Relaxed surfaces of LiCuTe (F-43m)

Miller indices refer to the conventional cell with roughly a = 6.1 Å. A slab's termination, or an adsorbate's site, needn't be the most stable one. Unless it was free, the lattice is the bulk crystal's, which may come from another functional.

A (110) slab (7 Cu, 7 Li and 7 Te atoms), relaxed in r2SCAN+rVV10:
21
Lattice="4.2871 0 0 0 6.0628 0 0 0 27.1212" pbc="T T F"
Te 0 3.055 7.014
Li 0 0.096 7.238
Cu 2.144 1.797 7.438
Cu 0 4.461 9.236
Te 2.144 6.007 9.243
Li 2.144 3.117 9.462
Cu 2.144 1.429 11.418
Te 0 2.964 11.425
Li 0 5.976 11.392
Li 2.144 2.96 13.561
Cu 0 4.477 13.561
Te 2.144 5.989 13.561
Cu 2.144 1.429 15.703
Te 0 2.964 15.696
Li 0 5.976 15.729
Li 2.144 3.117 17.659
Cu 0 4.461 17.885
Te 2.144 6.007 17.878
Cu 2.144 1.797 19.683
Li 0 0.096 19.884
Te 0 3.055 20.107

A (331) slab (20 Cu, 20 Li and 20 Te atoms), relaxed in r2SCAN+rVV10 with the first 22 atoms held:
60
Lattice="8.5741 0 0 2.1435 9.3434 0 0 0 28.169" pbc="T T F"
Te 2.144 7.376 11.998
Te 6.431 7.376 11.998
Cu 4.287 5.901 12.346
Cu 8.574 5.901 12.346
Li 2.144 4.426 12.694
Li 6.431 4.426 12.694
Te 2.144 1.475 13.389
Te 6.431 1.475 13.389
Cu 0 0 13.737
Cu 4.287 0 13.737
Li 4.287 7.868 14.085
Li 8.574 7.868 14.085
Te 4.287 4.918 14.78
Te 8.574 4.918 14.78
Cu 2.144 3.442 15.128
Cu 6.431 3.442 15.128
Li 4.287 1.967 15.475
Li 8.574 1.967 15.475
Te 2.144 8.36 16.171
Te 6.431 8.36 16.171
Cu 4.287 6.885 16.519
Cu 8.574 6.885 16.519
Li 2.14 9.142 7.237
Te 2.146 6.4 7.739
Te 6.431 6.388 7.687
Cu 4.292 5.349 8.545
Cu 8.572 5.354 8.543
Cu 6.431 8.798 8.582
Li 2.141 3.713 8.705
Li 6.435 3.738 8.709
Te 2.06 0.652 9.017
Te 6.512 0.653 9.018
Cu 2.141 8.286 9.574
Li 4.605 7.377 9.925
Li 8.253 7.378 9.927
Te 4.283 3.893 10.654
Te 8.579 3.909 10.663
Li 4.289 0.763 10.976
Cu 2.152 2.409 10.959
Cu 6.423 2.417 10.956
Li 8.573 0.932 11.223
Li 2.143 5.509 16.586
Li 6.432 5.491 16.627
Te 2.133 2.482 17.572
Te 6.439 2.471 17.572
Cu 8.575 0.95 17.94
Cu 4.285 0.993 17.901
Li 4.321 8.955 18.091
Li 8.539 8.955 18.093
Cu 2.138 4.636 18.933
Cu 6.428 4.566 18.989
Te 4.315 5.933 19.097
Te 8.538 5.937 19.104
Li 4.268 2.912 19.604
Li 8.587 2.921 19.584
Te 4.283 0.227 20.39
Cu 4.329 8.204 20.37
Cu 8.529 8.211 20.374
Te 8.574 0.168 20.465
Li 2.142 6.81 20.55

A (100) slab (10 Cu, 10 Li and 10 Te atoms), relaxed in r2SCAN+rVV10:
30
Lattice="6.0628 0 0 0 6.0628 0 0 0 29.417" pbc="T T F"
Cu 1.516 4.547 7.913
Te 3.124 0.093 8.606
Te 5.97 2.938 8.606
Li 5.866 0.196 8.702
Li 3.228 2.835 8.702
Cu 1.516 1.516 10.175
Cu 4.547 4.547 10.175
Li 0.011 3.042 11.656
Te 3.03 3.033 11.684
Te 0.001 6.062 11.684
Li 3.02 6.052 11.656
Cu 4.547 1.516 13.188
Cu 1.516 4.547 13.2
Te 3.032 0 14.709
Li 6.057 0 14.709
Li 3.038 3.031 14.709
Te 6.062 3.031 14.709
Cu 1.516 1.516 16.217
Cu 4.547 4.547 16.229
Te 0.001 0.001 17.733
Te 3.03 3.03 17.733
Li 3.02 0.011 17.761
Li 0.011 3.021 17.761
Cu 4.547 1.516 19.242
Cu 1.516 4.547 19.242
Li 3.228 3.228 20.715
Li 5.866 5.866 20.715
Te 5.97 3.124 20.811
Te 3.124 5.97 20.811
Cu 1.516 1.516 21.505

A (111) slab (8 Cu, 8 Li and 8 Te atoms), relaxed in r2SCAN+rVV10 with the first 10 atoms held:
24
Lattice="4.2871 0 0 0 7.4254 0 0 0 28.2615" pbc="T T F"
Te 0 0 12.381
Te 2.144 3.713 12.381
Cu 0 2.475 13.256
Cu 2.144 6.188 13.256
Li 2.144 1.238 14.131
Li 0 4.95 14.131
Te 0 2.475 15.881
Te 2.144 6.188 15.881
Cu 2.144 1.238 16.756
Cu 0 4.95 16.756
Li 0 0.045 7.371
Te 0 5.038 8.673
Te 2.144 1.187 8.804
Cu 2.144 3.717 8.996
Cu 0 7.417 9.829
Li 0 2.679 10.38
Li 2.144 5.962 10.458
Li 0 0.015 17.342
Li 2.144 3.695 17.392
Te 2.144 1.27 19.44
Te 0 4.942 19.524
Cu 0 0.04 19.85
Cu 2.144 3.701 19.968
Li 2.144 6.246 20.703

A (210) slab (20 Cu, 20 Li and 20 Te atoms), relaxed in r2SCAN+rVV10 with the first 22 atoms held:
60
Lattice="7.4254 0 0 -2.4751 11.0691 0 0 0 27.8169" pbc="T T F"
Li 4.95 1.107 11.875
Te 6.188 3.874 11.875
Li 0 6.641 11.875
Te 1.238 9.409 11.875
Cu 3.713 3.321 12.553
Cu -1.238 8.855 12.553
Te 0 0 13.231
Li 1.238 2.767 13.231
Te 2.475 5.535 13.231
Li 3.713 8.302 13.231
Cu 0 4.981 13.908
Cu 2.475 10.516 13.908
Te 3.713 1.66 14.586
Li 4.95 4.428 14.586
Te -1.238 7.195 14.586
Li 0 9.962 14.586
Cu 1.238 1.107 15.264
Cu 3.713 6.641 15.264
Li 6.188 0.553 15.942
Te 0 3.321 15.942
Li 1.238 6.088 15.942
Te 2.475 8.855 15.942
Te 4.976 4.754 7.6
Li 3.282 1.535 7.748
Te 0.056 10.021 7.666
Li -0.769 7.381 7.889
Cu 5.765 2.531 7.993
Cu 5.238 9.584 8.692
Cu 2.856 4.076 8.763
Li 2.24 8.729 8.894
Te 6.18 0.473 9.187
Te 1.292 6.073 9.167
Li 0.259 3.527 9.38
Cu -1.223 5.57 9.806
Cu 1.245 11.003 9.813
Te 2.5 2.201 10.485
Te 4.946 7.788 10.485
Li 3.865 5.157 10.733
Li -1.099 10.591 10.653
Cu -0.002 1.661 11.19
Cu 2.468 7.238 11.185
Cu 4.958 2.77 16.619
Cu 0.031 8.319 16.638
Li 2.458 2.419 17.126
Li 4.965 7.93 17.115
Te 3.698 5.001 17.321
Te -1.216 10.531 17.344
Cu 1.225 4.448 18.035
Cu 3.693 9.938 17.986
Li 6.143 4.204 18.439
Te 4.891 1.051 18.616
Te -0.036 6.67 18.666
Li 1.337 9.145 18.878
Cu 2.385 0.932 19.106
Cu 4.885 6.471 19.07
Cu 6.71 2.109 19.806
Li 2.315 6.012 19.94
Te 3.713 8.402 20.141
Li -2.292 10.68 20.064
Te 1.473 2.981 20.233
